Relaxed structures from a DFT study of Co at the coincidence interface of Rh(111) with N-terminated TiN(111)

They can include metastable forms and reference structures, such as a clean host or a free molecule. Learned potentials proposed many of the starting structures, and made any amorphous part.

A periodic cell (CoN52Rh95Ti39, net moment 2.2 μB), relaxed in r2SCAN with the first 42 atoms held:
187
Lattice="10.7495 0 0 -5.3747 9.3093 0 -5.3747 3.1031 21.6533" pbc="T T T"
Ti 5.374 3.112 17.783
Ti -2.484 3.81 17.783
Ti 0.38 4.551 17.793
Ti 3.301 5.223 17.793
Ti -4.519 5.936 17.786
Ti -1.626 6.723 17.834
Ti 1.259 7.416 17.793
Ti -6.606 8.067 17.834
Ti -0.823 9.596 17.786
Ti -8.7 10.267 17.783
Ti -5.842 10.967 17.786
Ti -2.952 11.709 17.834
Ti -3.728 8.833 17.927
N 0.761 2.892 18.72
N 3.7 3.566 18.724
N -1.254 5.034 18.724
N 1.647 5.73 18.673
N -6.202 6.382 18.72
N -0.368 7.916 18.72
N 2.494 8.59 18.724
N -3.282 7.118 18.843
N -5.437 9.304 18.843
N -2.466 10.077 18.843
N -4.146 4.289 18.853
N 0.416 10.743 18.853
N -7.455 11.467 18.853
Rh -2.357 3.338 20.601
Rh 0.396 3.372 20.629
Rh 3.08 3.438 20.626
Rh -5.03 3.458 20.601
Rh -1.055 5.634 20.626
Rh -6.436 5.826 20.629
Rh -3.788 5.757 20.551
Rh -2.447 7.959 20.623
Rh 0.23 7.992 20.629
Rh -7.835 8.117 20.626
Rh -5.126 8.16 20.623
Rh -1.035 10.319 20.551
Rh -9.172 10.393 20.601
Rh -6.362 10.422 20.551
Rh -3.612 10.38 20.623
Rh 1.647 5.73 20.652
Rh 2.973 1.827 1.141
Rh 0.288 1.858 1.141
Rh 1.609 4.162 1.135
Rh -2.399 6.532 1.141
Rh 0.306 6.546 1.134
Rh 3.022 6.481 1.134
Rh 5.677 6.489 1.14
Rh -1.029 8.842 1.141
Rh 4.362 8.831 1.141
Rh 5.683 1.846 1.16
Rh 8.367 1.857 1.161
Rh 4.319 4.141 1.157
Rh -1.066 4.209 1.157
Rh 7.014 4.175 1.161
Rh -3.73 8.834 1.169
Rh 1.685 8.839 1.157
Rh -1.041 1.07 3.338
Rh 1.644 1.077 3.336
Rh 4.328 1.077 3.338
Rh 7.021 1.07 3.347
Rh -2.381 3.407 3.346
Rh 0.305 3.407 3.331
Rh 2.982 3.406 3.344
Rh 5.671 3.405 3.346
Rh -3.724 5.735 3.338
Rh -1.036 5.736 3.344
Rh 1.646 5.731 3.337
Rh 4.329 5.732 3.33
Rh -5.072 8.055 3.336
Rh -2.383 8.059 3.336
Rh 0.303 8.053 3.33
Rh 2.991 8.05 3.344
Rh -1.046 2.621 5.529
Rh 1.64 2.622 5.531
Rh 4.334 2.626 5.543
Rh 7.02 2.627 5.54
Rh -2.388 4.953 5.543
Rh 0.3 4.953 5.532
Rh 2.99 4.954 5.532
Rh 5.683 4.954 5.529
Rh -3.728 7.283 5.543
Rh -1.044 7.288 5.53
Rh 1.646 7.284 5.531
Rh 4.339 7.281 5.53
Rh -5.073 9.607 5.543
Rh -2.388 9.61 5.543
Rh 0.298 9.616 5.53
Rh 2.988 9.612 5.544
Rh 0.316 1.829 7.73
Rh 8.36 1.81 7.739
Rh 2.984 1.875 7.73
Rh 5.641 1.877 7.739
Rh -1.016 4.148 7.718
Rh -3.692 4.198 7.738
Rh 1.649 4.199 7.733
Rh 4.345 4.22 7.717
Rh -2.364 6.499 7.73
Rh 0.314 6.494 7.733
Rh 2.969 6.502 7.733
Rh 5.689 6.532 7.73
Rh -3.729 8.833 7.714
Rh -1.07 8.832 7.73
Rh 1.604 8.826 7.718
Rh 4.315 8.819 7.73
Rh -2.328 3.298 9.904
Rh 0.375 3.35 9.891
Rh 3.059 3.478 9.889
Rh 5.738 3.507 9.902
Rh -1.012 5.633 9.889
Co 1.646 5.731 9.907
Rh 4.341 5.822 9.892
Rh -2.425 8 9.92
Rh 0.217 8.02 9.892
Rh -5.108 8.122 9.92
Rh 2.887 8.082 9.889
Rh -3.661 10.383 9.921
Rh 1.522 10.389 9.906
Rh -3.668 5.708 9.972
Rh -6.467 10.345 9.969
Rh -1.055 10.448 9.967
N -2.021 2.158 11.683
N -4.175 4.342 11.682
N -3.311 7.173 11.668
N -5.377 9.303 11.669
N -2.497 10.027 11.668
N 0.387 10.695 11.684
N 0.797 2.87 11.793
N 3.665 3.546 11.798
N -1.255 5.077 11.798
N 1.646 5.731 11.799
N 4.547 6.426 11.793
N -0.405 7.897 11.793
N 2.53 8.572 11.799
Ti 7.022 2.629 12.598
Ti 4.116 1.865 12.733
Ti -0.849 3.394 12.688
Ti 2.036 4.053 12.711
Ti 4.919 4.739 12.688
Ti -2.936 5.525 12.736
Ti -0.002 6.233 12.713
Ti 2.904 6.909 12.713
Ti -4.974 7.649 12.737
Ti -2.08 8.348 12.737
Ti 0.868 9.062 12.689
Ti -6.991 9.803 12.735
Ti -4.133 10.504 12.736
N 5.375 3.101 14.024
N -2.495 3.817 14.023
N 2.061 10.275 14.024
N 2.469 2.379 14.065
N 0.402 4.538 14.079
N 3.301 5.249 14.079
N -4.55 5.978 14.055
N -1.668 6.694 14.065
N 1.236 7.404 14.079
N -6.611 8.119 14.066
N -3.728 8.834 14.06
N -0.844 9.551 14.055
N -5.79 10.973 14.055
Ti -4.147 4.282 15.233
Ti 0.423 10.747 15.233
Ti -7.461 11.473 15.233
Ti 0.8 2.849 15.26
Ti 3.717 3.553 15.257
Ti -1.274 5.027 15.257
Ti 1.647 5.73 15.251
Ti -6.184 6.437 15.259
Ti -3.311 7.18 15.289
Ti -0.425 7.905 15.26
Ti 2.497 8.612 15.257
Ti -5.369 9.298 15.288
Ti -2.505 10.023 15.288
N 2.058 4.056 16.432
N -0.01 6.212 16.432
N 2.892 6.925 16.432
N -3.728 2.627 16.46
N -0.846 3.341 16.451
N 4.962 4.767 16.452
N -2.906 5.484 16.465
N -4.961 7.644 16.499
N -2.082 8.36 16.498
N 0.823 9.083 16.451
N -7.041 9.797 16.464
N -4.142 10.496 16.498
N -1.239 11.22 16.465

A periodic cell (CoN52Rh95Ti39, net moment 3.2 μB), relaxed in r2SCAN with the first 42 atoms held:
187
Lattice="10.7495 0 0 -5.3747 9.3093 0 -5.3747 3.1031 21.6533" pbc="T T T"
Ti 5.374 3.112 17.783
Ti -2.484 3.81 17.783
Ti 0.38 4.551 17.793
Ti 3.301 5.223 17.793
Ti -4.519 5.936 17.786
Ti -1.626 6.723 17.834
Ti 1.259 7.416 17.793
Ti -6.606 8.067 17.834
Ti -0.823 9.596 17.786
Ti -8.7 10.267 17.783
Ti -5.842 10.967 17.786
Ti -2.952 11.709 17.834
Ti -3.728 8.833 17.927
N 0.761 2.892 18.72
N 3.7 3.566 18.724
N -1.254 5.034 18.724
N 1.647 5.73 18.673
N -6.202 6.382 18.72
N -0.368 7.916 18.72
N 2.494 8.59 18.724
N -3.282 7.118 18.843
N -5.437 9.304 18.843
N -2.466 10.077 18.843
N -4.146 4.289 18.853
N 0.416 10.743 18.853
N -7.455 11.467 18.853
Rh -2.357 3.338 20.601
Rh 0.396 3.372 20.629
Rh 3.08 3.438 20.626
Rh -5.03 3.458 20.601
Rh -1.055 5.634 20.626
Rh -6.436 5.826 20.629
Rh -3.788 5.757 20.551
Rh -2.447 7.959 20.623
Rh 0.23 7.992 20.629
Rh -7.835 8.117 20.626
Rh -5.126 8.16 20.623
Rh -1.035 10.319 20.551
Rh -9.172 10.393 20.601
Rh -6.362 10.422 20.551
Rh -3.612 10.38 20.623
Rh 1.647 5.73 20.652
Rh 2.974 1.827 1.137
Rh 0.289 1.858 1.143
Rh 1.61 4.163 1.134
Rh -2.4 6.533 1.137
Rh 0.306 6.548 1.132
Rh 3.022 6.482 1.134
Rh 5.677 6.489 1.139
Rh -1.028 8.843 1.143
Rh 4.362 8.83 1.139
Rh 5.682 1.847 1.16
Rh 8.365 1.857 1.163
Rh 4.318 4.141 1.157
Rh -1.066 4.212 1.158
Rh 7.012 4.176 1.16
Rh -3.729 8.834 1.159
Rh 1.685 8.84 1.156
Rh -1.042 1.071 3.336
Rh 1.641 1.078 3.325
Rh 4.327 1.077 3.339
Rh 7.019 1.072 3.345
Rh -2.382 3.408 3.345
Rh 0.304 3.407 3.328
Rh 2.981 3.404 3.344
Rh 5.671 3.406 3.347
Rh -3.723 5.738 3.338
Rh -1.039 5.737 3.336
Rh 1.643 5.734 3.333
Rh 4.329 5.735 3.33
Rh -5.07 8.059 3.331
Rh -2.382 8.063 3.334
Rh 0.299 8.057 3.333
Rh 2.991 8.053 3.344
Rh -1.047 2.623 5.53
Rh 1.641 2.62 5.533
Rh 4.334 2.622 5.541
Rh 7.018 2.626 5.538
Rh -2.387 4.958 5.539
Rh 0.294 4.953 5.522
Rh 2.992 4.954 5.526
Rh 5.686 4.955 5.529
Rh -3.723 7.288 5.542
Rh -1.044 7.298 5.546
Rh 1.641 7.293 5.526
Rh 4.339 7.286 5.535
Rh -5.069 9.611 5.539
Rh -2.379 9.606 5.549
Rh 0.286 9.612 5.548
Rh 2.986 9.618 5.541
Rh 0.319 1.827 7.727
Rh 8.352 1.812 7.736
Rh 2.996 1.856 7.724
Rh 5.638 1.87 7.737
Rh -3.692 4.203 7.736
Rh -1.018 4.156 7.711
Rh 1.652 4.187 7.707
Rh 4.347 4.22 7.713
Rh -5.051 6.538 7.731
Rh -2.36 6.518 7.728
Rh 0.291 6.517 7.705
Rh 2.98 6.517 7.709
Rh -3.706 8.837 7.709
Co -1.062 8.84 7.744
Rh 1.592 8.834 7.714
Rh 4.321 8.828 7.728
Rh -2.338 3.306 9.894
Rh 0.375 3.349 9.889
Rh 3.062 3.472 9.887
Rh 5.734 3.512 9.899
Rh -1.022 5.646 9.887
Rh 1.647 5.735 9.864
Rh 4.346 5.832 9.891
Rh -2.427 8.016 9.897
Rh 0.207 8.029 9.871
Rh -5.103 8.129 9.921
Rh 2.892 8.091 9.888
Rh -3.665 10.381 9.916
Rh -1.069 10.438 9.92
Rh 1.509 10.393 9.906
Rh -3.672 5.724 9.971
Rh -6.475 10.353 9.958
N -2.019 2.154 11.678
N -4.174 4.337 11.684
N -3.31 7.171 11.667
N -5.375 9.3 11.67
N -2.497 10.023 11.663
N 0.393 10.694 11.688
N 0.799 2.868 11.792
N 3.662 3.541 11.798
N -1.255 5.077 11.796
N 1.645 5.73 11.844
N 4.546 6.423 11.797
N -0.412 7.899 11.785
N 2.532 8.57 11.799
Ti 7.024 2.626 12.596
Ti 4.119 1.858 12.723
Ti -0.849 3.394 12.684
Ti 2.033 4.043 12.725
Ti 4.918 4.733 12.685
Ti -2.937 5.523 12.734
Ti -0.011 6.242 12.718
Ti 2.911 6.91 12.726
Ti -4.972 7.646 12.737
Ti -2.085 8.347 12.737
Ti 0.867 9.059 12.682
Ti -6.989 9.802 12.733
Ti -4.132 10.501 12.734
N 5.375 3.099 14.022
N -2.495 3.815 14.021
N 2.063 10.272 14.024
N 2.469 2.374 14.066
N 0.401 4.535 14.083
N 3.303 5.247 14.084
N -4.549 5.975 14.056
N -1.67 6.694 14.065
N 1.234 7.405 14.082
N -6.61 8.119 14.068
N -3.729 8.832 14.059
N -0.844 9.55 14.053
N -5.791 10.972 14.055
Ti -4.146 4.281 15.232
Ti 0.423 10.746 15.231
Ti -7.46 11.471 15.233
Ti 0.798 2.846 15.261
Ti 3.718 3.552 15.257
Ti -1.272 5.025 15.257
Ti 1.646 5.728 15.259
Ti -6.184 6.434 15.262
Ti -3.31 7.178 15.29
Ti -0.425 7.905 15.261
Ti 2.496 8.612 15.259
Ti -5.369 9.296 15.288
Ti -2.504 10.023 15.287
N 2.058 4.054 16.433
N -0.01 6.211 16.433
N 2.892 6.924 16.433
N -3.728 2.627 16.46
N -0.847 3.34 16.452
N 4.962 4.766 16.452
N -2.907 5.483 16.465
N -4.961 7.644 16.499
N -2.082 8.359 16.498
N 0.823 9.083 16.452
N -7.04 9.796 16.465
N -4.142 10.494 16.498
N -1.238 11.219 16.465

A periodic cell (CoN52Rh95Ti39, net moment 2.7 μB), relaxed in r2SCAN with the first 42 atoms held:
187
Lattice="10.7495 0 0 -5.3747 9.3093 0 -5.3747 3.1031 21.6533" pbc="T T T"
Ti 5.374 3.112 17.783
Ti -2.484 3.81 17.783
Ti 0.38 4.551 17.793
Ti 3.301 5.223 17.793
Ti -4.519 5.936 17.786
Ti -1.626 6.723 17.834
Ti 1.259 7.416 17.793
Ti -6.606 8.067 17.834
Ti -0.823 9.596 17.786
Ti -8.7 10.267 17.783
Ti -5.842 10.967 17.786
Ti -2.952 11.709 17.834
Ti -3.728 8.833 17.927
N 0.761 2.892 18.72
N 3.7 3.566 18.724
N -1.254 5.034 18.724
N 1.647 5.73 18.673
N -6.202 6.382 18.72
N -0.368 7.916 18.72
N 2.494 8.59 18.724
N -3.282 7.118 18.843
N -5.437 9.304 18.843
N -2.466 10.077 18.843
N -4.146 4.289 18.853
N 0.416 10.743 18.853
N -7.455 11.467 18.853
Rh -2.357 3.338 20.601
Rh 0.396 3.372 20.629
Rh 3.08 3.438 20.626
Rh -5.03 3.458 20.601
Rh -1.055 5.634 20.626
Rh -6.436 5.826 20.629
Rh -3.788 5.757 20.551
Rh -2.447 7.959 20.623
Rh 0.23 7.992 20.629
Rh -7.835 8.117 20.626
Rh -5.126 8.16 20.623
Rh -1.035 10.319 20.551
Rh -9.172 10.393 20.601
Rh -6.362 10.422 20.551
Rh -3.612 10.38 20.623
Rh 1.647 5.73 20.652
Rh 2.98 1.824 1.139
Rh 0.294 1.857 1.14
Rh 1.618 4.159 1.143
Rh -2.392 6.529 1.139
Rh 0.312 6.544 1.135
Rh 3.028 6.48 1.135
Rh 5.684 6.487 1.139
Rh -1.022 8.84 1.139
Rh 4.368 8.829 1.139
Rh 5.69 1.844 1.16
Rh 8.373 1.856 1.161
Rh 4.324 4.14 1.155
Rh -1.056 4.207 1.159
Rh 7.021 4.173 1.16
Rh -3.723 8.832 1.16
Rh 1.691 8.837 1.156
Rh -1.03 1.066 3.337
Rh 1.656 1.071 3.332
Rh 4.34 1.072 3.335
Rh 7.032 1.068 3.35
Rh -2.371 3.404 3.345
Rh 0.315 3.4 3.338
Rh 2.995 3.4 3.345
Rh 5.686 3.402 3.343
Rh -3.713 5.733 3.338
Rh -1.028 5.735 3.345
Rh 1.656 5.731 3.338
Rh 4.342 5.731 3.33
Rh 3.004 8.049 3.341
Rh -5.059 8.054 3.331
Rh -2.374 8.057 3.331
Rh 0.312 8.052 3.329
Rh -1.028 2.617 5.523
Rh 1.657 2.618 5.536
Rh 4.344 2.625 5.525
Rh 7.034 2.62 5.546
Rh -2.374 4.946 5.543
Rh 0.314 4.946 5.53
Rh 3.011 4.948 5.53
Rh 5.698 4.948 5.528
Rh -3.711 7.279 5.541
Rh -1.027 7.284 5.536
Rh 1.658 7.281 5.522
Rh 4.352 7.278 5.535
Rh -5.058 9.603 5.541
Rh -2.368 9.608 5.543
Rh 0.315 9.616 5.534
Rh 3.003 9.611 5.542
Rh 0.339 1.819 7.733
Rh 8.377 1.809 7.743
Rh 3.029 1.861 7.737
Rh -0.999 4.137 7.718
Rh -3.672 4.188 7.737
Rh 1.676 4.172 7.713
Rh 4.375 4.202 7.715
Rh -5.039 6.524 7.731
Rh -2.351 6.492 7.734
Rh 0.321 6.496 7.711
Rh 2.999 6.508 7.711
Rh -3.706 8.831 7.712
Rh -1.046 8.834 7.739
Rh 1.62 8.836 7.724
Rh 4.335 8.82 7.728
Rh 5.69 1.86 7.766
Rh -2.318 3.284 9.902
Rh 0.4 3.331 9.892
Rh 3.097 3.454 9.887
Rh 5.785 3.477 9.908
Rh -0.999 5.627 9.894
Rh 1.666 5.724 9.868
Rh 4.366 5.818 9.896
Rh -2.405 7.998 9.923
Rh 0.23 8.016 9.9
Rh -5.077 8.118 9.92
Rh 2.916 8.089 9.879
Rh -3.615 10.371 9.925
Co 1.58 10.361 9.91
Rh -3.652 5.694 9.969
Rh -6.451 10.334 9.958
Rh -0.944 10.444 9.997
N -2.054 2.149 11.667
N -4.185 4.35 11.681
N -3.318 7.174 11.668
N -5.387 9.304 11.668
N -2.512 10.018 11.681
N 0.382 10.704 11.651
N 0.789 2.872 11.797
N 3.654 3.552 11.805
N -1.263 5.077 11.799
N 1.641 5.735 11.845
N 4.537 6.434 11.794
N -0.418 7.89 11.796
N 2.503 8.592 11.781
Ti 7.004 2.637 12.598
Ti 4.109 1.867 12.717
Ti -0.864 3.389 12.678
Ti 2.025 4.048 12.728
Ti 4.908 4.747 12.693
Ti -2.944 5.525 12.74
Ti -0.015 6.235 12.729
Ti 2.902 6.925 12.721
Ti -4.98 7.654 12.737
Ti -2.093 8.348 12.741
Ti 0.849 9.061 12.687
Ti -7.008 9.808 12.728
Ti -4.144 10.504 12.734
N 5.365 3.101 14.021
N -2.505 3.818 14.018
N 2.05 10.277 14.022
N 2.461 2.379 14.067
N 0.392 4.536 14.082
N 3.295 5.255 14.083
N -4.557 5.98 14.056
N -1.676 6.696 14.069
N 1.227 7.41 14.081
N -6.62 8.124 14.062
N -3.736 8.835 14.062
N -0.851 9.557 14.052
N -5.802 10.975 14.053
Ti -4.15 4.284 15.235
Ti 0.416 10.749 15.23
Ti -7.468 11.474 15.231
Ti 0.79 2.851 15.261
Ti 3.713 3.556 15.257
Ti -1.28 5.025 15.256
Ti 1.642 5.735 15.258
Ti -6.19 6.438 15.261
Ti -3.317 7.179 15.291
Ti -0.43 7.906 15.264
Ti 2.488 8.616 15.256
Ti -5.379 9.3 15.287
Ti -2.51 10.025 15.287
N 2.053 4.056 16.432
N -0.015 6.213 16.434
N 2.887 6.926 16.433
N -3.733 2.628 16.46
N -0.851 3.34 16.452
N 4.958 4.768 16.452
N -2.911 5.484 16.466
N -4.965 7.646 16.499
N -2.087 8.362 16.499
N 0.818 9.085 16.452
N -7.045 9.799 16.464
N -4.146 10.497 16.497
N -1.243 11.221 16.465

A slab (CoN52Rh95Ti39, net moment 7.1 μB), relaxed in r2SCAN with the first 42 atoms held:
187
Lattice="10.7495 0 0 -5.3747 9.3093 0 0 0 32.72" pbc="T T F"
Ti 4.55 0.288 12.48
Ti 7.422 0.958 12.477
Ti -0.469 1.658 12.48
Ti 2.421 2.4 12.529
Ti 5.373 3.112 12.477
Ti 8.263 3.81 12.477
Ti 0.378 4.551 12.488
Ti 3.299 5.223 12.488
Ti 6.228 5.936 12.48
Ti -1.627 6.724 12.529
Ti 1.257 7.416 12.488
Ti 4.141 8.067 12.529
Ti -3.73 8.833 12.622
N 0.759 2.892 13.415
N 3.698 3.566 13.418
N -1.256 5.034 13.418
N 1.645 5.73 13.367
N 4.545 6.382 13.415
N -0.37 7.916 13.415
N 2.493 8.59 13.418
N 2.907 0.768 13.537
N 5.789 1.435 13.547
N 8.667 2.158 13.547
N 6.601 4.289 13.547
N -3.284 7.118 13.537
N 5.31 9.304 13.537
Rh 4.339 1.011 15.246
Rh 9.76 1.114 15.246
Rh 6.96 5.757 15.246
Rh 1.761 1.071 15.317
Rh 6.95 1.084 15.296
Rh 8.39 3.339 15.296
Rh 0.394 3.373 15.324
Rh 3.078 3.438 15.32
Rh 5.717 3.459 15.296
Rh -1.057 5.635 15.32
Rh 1.645 5.73 15.347
Rh 4.311 5.826 15.324
Rh -2.448 7.959 15.317
Rh 0.228 7.992 15.324
Rh 2.913 8.118 15.32
Rh 5.621 8.16 15.317
N 10.744 -0.001 6.518
N 2.882 0.715 6.518
N 5.777 1.433 6.506
N 8.676 2.148 6.506
N 0.817 2.861 6.508
N 3.711 3.579 6.507
N 6.607 4.301 6.506
N -1.251 5.017 6.507
N 1.645 5.73 6.5
N 4.543 6.448 6.507
N -3.317 7.166 6.518
N -0.426 7.881 6.507
N 2.475 8.595 6.507
Ti 9.091 0.48 7.276
Ti 1.231 1.195 7.286
Ti 4.124 1.907 7.276
Ti 7.02 2.627 7.264
Ti -0.835 3.346 7.268
Ti 2.057 4.058 7.265
Ti 4.949 4.774 7.268
Ti -2.906 5.494 7.276
Ti -0.009 6.209 7.265
Ti 2.887 6.923 7.265
Ti 5.779 7.639 7.286
Ti -2.076 8.356 7.286
Ti 0.82 9.07 7.268
N 4.533 0.24 8.817
N 7.434 0.955 8.805
N -0.419 1.667 8.817
N 2.467 2.384 8.817
N 5.364 3.104 8.804
N 8.261 3.822 8.805
N 0.406 4.534 8.805
N 3.3 5.255 8.805
N 6.195 5.974 8.817
N -1.664 6.691 8.817
N 1.229 7.401 8.805
N 4.132 8.115 8.816
N -3.73 8.833 8.833
Ti 5.792 1.431 9.93
Ti 8.669 2.162 9.93
Ti 0.806 2.869 9.93
Ti 3.711 3.556 9.934
Ti 6.597 4.288 9.93
Ti -1.271 5.028 9.934
Ti 1.644 5.73 9.909
Ti 4.541 6.434 9.93
Ti -0.414 7.887 9.93
Ti 2.494 8.605 9.934
Ti 10.748 0 9.969
Ti 2.88 0.712 9.969
Ti -3.319 7.17 9.968
N -0.842 3.338 11.145
N 2.057 4.056 11.124
N 4.96 4.772 11.145
N -0.011 6.211 11.125
N 2.889 6.924 11.124
N 0.817 9.08 11.145
N 9.083 0.484 11.16
N 1.233 1.186 11.186
N 4.132 1.912 11.16
N 7.019 2.627 11.16
N -2.906 5.486 11.16
N 5.786 7.645 11.185
N -2.084 8.358 11.186
Rh 0.305 0.336 17.488
Rh 3.02 0.279 17.483
Rh 5.675 0.285 17.487
Rh 8.349 0.323 17.486
Rh -1.029 2.632 17.485
Rh 1.682 2.633 17.502
Rh 4.358 2.628 17.492
Rh 7.022 2.625 17.514
Rh -2.397 4.93 17.488
Rh 0.308 4.948 17.508
Rh 2.991 4.964 17.508
Rh 5.665 4.966 17.491
Rh -1.056 7.248 17.503
Rh -3.761 7.266 17.483
Rh 1.637 7.28 17.507
Rh 4.31 7.313 17.502
Rh 0.303 1.844 19.68
Rh 2.991 1.847 19.683
Rh 5.675 1.85 19.679
Rh 8.363 1.852 19.675
Rh -1.045 4.176 19.683
Rh 1.645 4.173 19.694
Rh 4.334 4.177 19.683
Rh 7.019 4.179 19.679
Rh -2.392 6.507 19.687
Rh 0.297 6.508 19.693
Rh 2.993 6.51 19.694
Rh 5.679 6.508 19.674
Rh -3.732 8.834 19.683
Rh -1.049 8.835 19.678
Rh 1.646 8.836 19.683
Rh 4.338 8.838 19.691
Rh 1.637 1.071 21.899
Rh 4.333 1.073 21.887
Rh 7.024 1.078 21.89
Rh 9.716 1.075 21.898
Rh 0.301 3.399 21.886
Rh 2.99 3.399 21.89
Rh 5.677 3.4 21.891
Rh 8.363 3.403 21.891
Rh -1.044 5.73 21.89
Rh 1.647 5.73 21.89
Rh 4.333 5.729 21.886
Rh 7.016 5.731 21.887
Rh -2.391 8.06 21.89
Rh 0.306 8.059 21.887
Rh 2.996 8.063 21.89
Rh 5.676 8.068 21.899
Co 0.304 0.301 24.09
Rh 2.967 0.299 24.066
Rh 5.677 0.298 24.063
Rh 8.387 0.301 24.065
Rh -1.033 2.612 24.065
Rh 1.633 2.608 24.065
Rh 4.329 2.623 24.062
Rh 7.021 2.626 24.063
Rh -2.389 4.957 24.064
Rh 0.299 4.952 24.072
Rh 2.987 4.953 24.067
Rh 5.674 4.956 24.062
Rh -3.744 7.3 24.066
Rh -1.047 7.286 24.067
Rh 1.65 7.285 24.072
Rh 4.342 7.298 24.065
Rh 0.302 1.83 26.189
Rh 2.991 1.85 26.215
Rh 5.679 1.851 26.214
Rh 8.365 1.851 26.216
Rh -1.042 4.177 26.217
Rh 1.646 4.176 26.216
Rh 4.333 4.179 26.214
Rh 7.023 4.178 26.215
Rh -2.387 6.506 26.215
Rh 0.302 6.507 26.216
Rh 2.991 6.507 26.216
Rh 5.677 6.506 26.215
Rh -3.747 8.844 26.19
Rh -1.04 8.835 26.215
Rh 1.649 8.835 26.217
Rh 4.352 8.845 26.189
